Relaxed structures: Fm-3m NbN(100) on Pm-3m YMg(100)

8 cells of NbN(100) on 5 of YMg(100), with [010] along [012]; the film is strained by −3.5% and −3.5% in the plane and +1.5% along its normal. The learned potential PET-MAD placed the film on the substrate, for up to three pairs of terminations. DFT then relaxed up to 6 Å on each side of the interface, with the rest of the substrate held and the rest of the film rigid, and the same atoms of each slab alone.

The interface (20 Mg, 48 N, 48 Nb and 20 Y atoms), relaxed in r2SCAN+rVV10:
136
Lattice="3.8025 7.6049 0 -7.6049 3.8025 0 0 0 40.96" pbc="T T F"
Mg -1.902 1.901 6.817
Mg -5.704 5.703 6.817
Mg -1.902 5.703 6.817
Mg 1.901 5.703 6.817
Mg -1.902 9.506 6.817
Y -3.805 3.802 8.76
Y -0.002 3.802 8.76
Y -3.805 7.605 8.76
Y -0.002 7.605 8.76
Y 3.8 7.605 8.76
Mg -1.9 1.901 10.671
Mg -5.702 5.703 10.671
Mg -1.9 5.703 10.671
Mg 1.903 5.703 10.671
Mg -1.9 9.506 10.671
Y 0 0 12.544
Y -3.803 3.803 12.544
Y 0 3.803 12.544
Y -3.803 7.605 12.544
Y 0 7.605 12.544
Mg -1.901 1.901 14.446
Mg -5.704 5.704 14.446
Mg -1.901 5.704 14.446
Mg 1.901 5.704 14.446
Mg -1.901 9.506 14.446
Y 0.012 7.619 16.162
Y -3.683 3.834 16.308
Y 3.757 7.565 16.269
Y -0.026 3.784 16.405
Y -3.884 7.62 16.378
Mg -1.835 9.551 17.948
Mg -5.723 5.545 18.096
Mg -1.727 5.927 18.246
Mg -1.933 1.638 18.304
Mg 1.643 5.884 18.375
Y -3.514 4.073 19.963
Y -4.143 7.584 20.109
Y -3.212 11.057 20.325
Y 0.12 3.202 20.368
Y -0.846 8.204 20.494
N -3.395 4.497 22.183
N 2.415 6.467 22.217
N -4.303 7.41 22.436
N -0.511 5.453 22.548
N -2.527 1.671 22.562
N 0.387 2.696 22.644
N -6.319 3.631 22.571
Nb -5.244 5.481 22.716
N -1.419 8.296 22.719
Nb -4.349 2.711 22.841
Nb 1.432 4.688 22.838
Nb -2.426 6.324 22.76
Nb -0.683 0.744 22.907
Nb -1.614 3.607 22.882
Nb -3.402 9.292 22.868
Nb 0.576 7.286 22.968
Nb -3.402 4.545 24.743
Nb 0.377 2.661 24.826
Nb -6.224 3.546 24.838
Nb -4.304 7.4 24.761
Nb -2.43 1.721 24.924
Nb -0.537 5.435 24.883
N -5.321 5.505 24.925
Nb 2.351 6.425 24.935
Nb -1.534 8.365 24.855
N 1.388 4.512 25.048
N -2.423 6.445 24.996
N -0.5 0.738 25.096
N -4.333 2.628 25.084
N -1.504 3.594 25.108
N 0.388 7.395 25.123
N -3.397 9.294 25.136
N -3.413 4.575 26.865
N -4.331 7.356 26.932
N -6.237 3.578 27.108
N -2.43 1.675 27.224
N 0.399 2.653 27.209
N -0.527 5.478 27.201
N 2.304 6.45 27.21
N -1.489 8.355 27.244
Nb -0.485 0.735 27.492
Nb -4.312 2.736 27.48
Nb -1.582 3.637 27.478
Nb 1.437 4.492 27.487
Nb -5.247 5.493 27.489
Nb -2.493 6.402 27.488
Nb 0.384 7.387 27.48
Nb -3.422 9.233 27.484
N -0.542 0.744 29.598
Nb -2.443 1.695 29.596
N -4.344 2.645 29.598
Nb 0.409 2.646 29.596
Nb -6.245 3.596 29.596
N -1.493 3.595 29.598
Nb -3.394 4.547 29.596
N 1.359 4.546 29.598
N -5.295 5.497 29.598
Nb -0.542 5.498 29.596
N -2.443 6.447 29.598
Nb 2.31 6.448 29.596
Nb -4.344 7.399 29.596
N 0.409 7.398 29.598
Nb -1.492 8.349 29.596
N -3.394 9.299 29.598
N -2.443 1.691 31.783
N 0.408 2.641 31.783
N -6.246 3.592 31.783
N -3.394 4.543 31.783
N -0.542 5.493 31.783
N 2.31 6.444 31.783
N -4.345 7.394 31.783
N -1.493 8.345 31.783
Nb -0.542 0.741 32.023
Nb -4.344 2.642 32.023
Nb -1.492 3.593 32.023
Nb 1.359 4.543 32.023
Nb -5.295 5.494 32.023
Nb -2.443 6.445 32.023
Nb 0.409 7.395 32.023
Nb -3.394 9.297 32.023
Nb -2.432 1.685 33.957
Nb 0.42 2.635 33.957
Nb -6.234 3.586 33.957
Nb -3.383 4.537 33.957
Nb -0.531 5.487 33.957
Nb 2.321 6.438 33.957
Nb -4.333 7.388 33.957
Nb -1.481 8.339 33.957
N -0.53 0.735 34.27
N -4.333 2.636 34.27
N -1.481 3.587 34.27
N 1.371 4.537 34.27
N -5.283 5.488 34.27
N -2.431 6.439 34.27
N 0.42 7.389 34.27
N -3.382 9.291 34.27

The strained slab of Fm-3m NbN(100) alone (48 N and 48 Nb atoms), relaxed in r2SCAN+rVV10:
96
Lattice="3.8025 7.6049 0 -7.6049 3.8025 0 0 0 25.6" pbc="T T F"
N -2.419 1.568 6.93
N 0.432 2.519 6.929
N -6.221 3.469 6.929
N -3.37 4.42 6.929
N -0.517 5.37 6.929
N 2.333 6.321 6.929
N -4.32 7.272 6.93
N -1.469 8.223 6.93
Nb -0.515 0.616 7.337
Nb -4.318 2.517 7.337
Nb -1.471 3.471 7.337
Nb 1.386 4.418 7.337
Nb -5.274 5.372 7.337
Nb -2.416 6.319 7.337
Nb 0.43 7.273 7.337
Nb -3.372 9.175 7.337
Nb -2.424 1.569 9.267
Nb 0.437 2.518 9.266
Nb -6.226 3.47 9.266
Nb -3.366 4.419 9.267
Nb -0.523 5.372 9.266
Nb 2.338 6.32 9.266
Nb -4.325 7.273 9.266
Nb -1.465 8.221 9.267
N -0.522 0.62 9.486
N -4.324 2.522 9.486
N -1.466 3.466 9.486
N 1.38 4.423 9.486
N -5.268 5.368 9.486
N -2.423 6.324 9.486
N 0.435 7.269 9.486
N -3.367 9.17 9.486
N -2.421 1.568 11.535
N 0.433 2.519 11.534
N -6.223 3.469 11.534
N -3.37 4.42 11.534
N -0.519 5.37 11.534
N 2.334 6.321 11.534
N -4.322 7.271 11.535
N -1.468 8.223 11.535
Nb -0.52 0.619 11.806
Nb -4.323 2.52 11.806
Nb -1.467 3.467 11.806
Nb 1.381 4.421 11.806
Nb -5.269 5.368 11.806
Nb -2.422 6.323 11.806
Nb 0.434 7.27 11.806
Nb -3.368 9.171 11.806
N -0.518 0.617 13.914
Nb -2.418 1.568 13.913
N -4.32 2.518 13.914
Nb 0.433 2.519 13.913
Nb -6.221 3.469 13.913
N -1.468 3.468 13.914
Nb -3.369 4.42 13.913
N 1.384 4.419 13.914
N -5.271 5.37 13.914
Nb -0.517 5.37 13.913
N -2.419 6.32 13.914
Nb 2.335 6.321 13.913
Nb -4.32 7.272 13.913
N 0.433 7.271 13.914
Nb -1.468 8.222 13.913
N -3.369 9.172 13.914
N -2.419 1.563 16.099
N 0.433 2.514 16.099
N -6.222 3.465 16.099
N -3.37 4.415 16.099
N -0.518 5.366 16.099
N 2.334 6.317 16.099
N -4.32 7.267 16.099
N -1.468 8.218 16.099
Nb -0.517 0.614 16.34
Nb -4.32 2.515 16.34
Nb -1.468 3.466 16.34
Nb 1.384 4.416 16.34
Nb -5.27 5.367 16.34
Nb -2.418 6.318 16.34
Nb 0.433 7.268 16.34
Nb -3.369 9.169 16.34
Nb -2.407 1.558 18.274
Nb 0.444 2.508 18.274
Nb -6.21 3.459 18.274
Nb -3.358 4.41 18.274
Nb -0.506 5.36 18.274
Nb 2.346 6.311 18.274
Nb -4.309 7.261 18.274
Nb -1.457 8.212 18.274
N -0.506 0.608 18.587
N -4.308 2.509 18.587
N -1.456 3.46 18.587
N 1.395 4.41 18.587
N -5.259 5.361 18.587
N -2.407 6.312 18.587
N 0.445 7.262 18.587
N -3.358 9.164 18.587

The interface (20 Mg, 48 N, 48 Nb and 20 Y atoms), relaxed in r2SCAN+rVV10:
136
Lattice="3.8025 7.6049 0 -7.6049 3.8025 0 0 0 40.32" pbc="T T F"
Y -0.003 0.002 6.885
Y -3.805 3.805 6.885
Y -0.003 3.804 6.885
Y -3.805 7.607 6.885
Y -0.003 7.607 6.885
Mg -1.902 1.904 8.712
Mg -5.704 5.707 8.712
Mg -1.902 5.707 8.712
Mg 1.901 5.707 8.712
Mg -1.902 9.509 8.712
Y -0.004 0.003 10.608
Y -3.807 3.805 10.608
Y -0.004 3.805 10.608
Y -3.807 7.607 10.608
Y -0.004 7.607 10.608
Mg -1.901 1.901 12.501
Mg -5.704 5.704 12.501
Mg -1.901 5.704 12.501
Mg 1.901 5.704 12.501
Mg -1.901 9.506 12.501
Y 0 0 14.402
Y -3.803 3.803 14.402
Y 0 3.803 14.402
Y -3.803 7.605 14.402
Y 0 7.605 14.402
Mg 1.876 6.11 16.445
Mg -2.13 1.823 16.538
Mg -1.947 5.625 16.484
Mg -1.729 9.58 16.485
Mg -5.506 5.102 16.703
Y 0.245 3.65 17.63
Y -3.943 7.73 17.667
Y 0.16 7.419 18.925
Y -3.969 3.134 19.3
Y -0.421 0.692 19.425
Mg -5.316 5.885 19.755
Mg 1.798 4.965 19.927
Mg -2.443 6.212 19.859
Mg -2.87 9.314 20.012
Mg -1.085 3.771 20.196
N 0.693 7.537 21.221
N -4.076 2.816 21.747
N -0.289 0.908 21.818
N -5.036 5.641 21.858
N 1.631 4.725 22.029
N -2.171 6.599 22.017
Nb -5.966 3.779 22.147
N -3.119 9.421 22.136
Nb -2.256 1.739 22.177
N -1.202 3.773 22.245
Nb -0.203 5.801 22.225
Nb 2.47 6.691 22.216
Nb -1.066 8.457 22.171
Nb 0.731 2.764 22.273
Nb -3.196 4.708 22.25
Nb -4.099 7.501 22.267
Nb -0.241 0.863 24.186
Nb -4.115 2.811 24.167
Nb -5.037 5.627 24.2
Nb -3.095 9.514 24.244
Nb -1.208 3.806 24.31
Nb 1.602 4.687 24.268
Nb -2.163 6.556 24.264
Nb 0.677 7.554 24.292
N -2.162 1.866 24.389
N 2.574 6.586 24.444
N -1.236 8.489 24.408
N 0.674 2.781 24.498
N -5.962 3.772 24.528
N -3.143 4.685 24.499
N -0.251 5.681 24.484
N -4.067 7.561 24.497
N -0.283 0.892 26.407
N -4.076 2.789 26.382
N 1.626 4.695 26.544
N -5.018 5.658 26.504
N -2.173 6.598 26.539
N -1.212 3.763 26.624
N 0.687 7.568 26.597
N -3.121 9.456 26.564
Nb -2.175 1.866 26.873
Nb 0.679 2.753 26.873
Nb -5.969 3.762 26.872
Nb -3.155 4.668 26.87
Nb -0.264 5.671 26.877
Nb 2.602 6.614 26.877
Nb -4.074 7.553 26.868
Nb -1.221 8.533 26.877
Nb -0.263 0.902 28.976
N -2.164 1.851 28.977
Nb -4.065 2.803 28.976
N 0.688 2.802 28.977
N -5.966 3.753 28.977
Nb -1.213 3.753 28.976
N -3.115 4.703 28.977
Nb 1.639 4.704 28.976
Nb -5.016 5.655 28.976
N -0.263 5.654 28.977
Nb -2.164 6.605 28.976
N 2.589 6.604 28.977
N -4.065 7.555 28.977
Nb 0.688 7.556 28.976
N -1.213 8.506 28.977
Nb -3.114 9.457 28.976
N -0.263 0.897 31.162
N -4.066 2.798 31.162
N -1.214 3.749 31.162
N 1.638 4.699 31.162
N -5.016 5.65 31.162
N -2.164 6.601 31.162
N 0.687 7.551 31.162
N -3.115 9.453 31.162
Nb -2.164 1.849 31.402
Nb 0.688 2.799 31.402
Nb -5.966 3.75 31.402
Nb -3.114 4.701 31.402
Nb -0.262 5.651 31.402
Nb 2.589 6.602 31.402
Nb -4.065 7.553 31.402
Nb -1.213 8.503 31.402
Nb -0.252 0.891 33.337
Nb -4.054 2.793 33.337
Nb -1.202 3.743 33.337
Nb 1.65 4.694 33.337
Nb -5.005 5.644 33.337
Nb -2.153 6.595 33.337
Nb 0.699 7.546 33.337
Nb -3.103 9.447 33.337
N -2.152 1.843 33.65
N 0.7 2.793 33.65
N -5.955 3.744 33.65
N -3.103 4.695 33.65
N -0.251 5.645 33.65
N 2.601 6.596 33.65
N -4.054 7.546 33.65
N -1.202 8.497 33.65
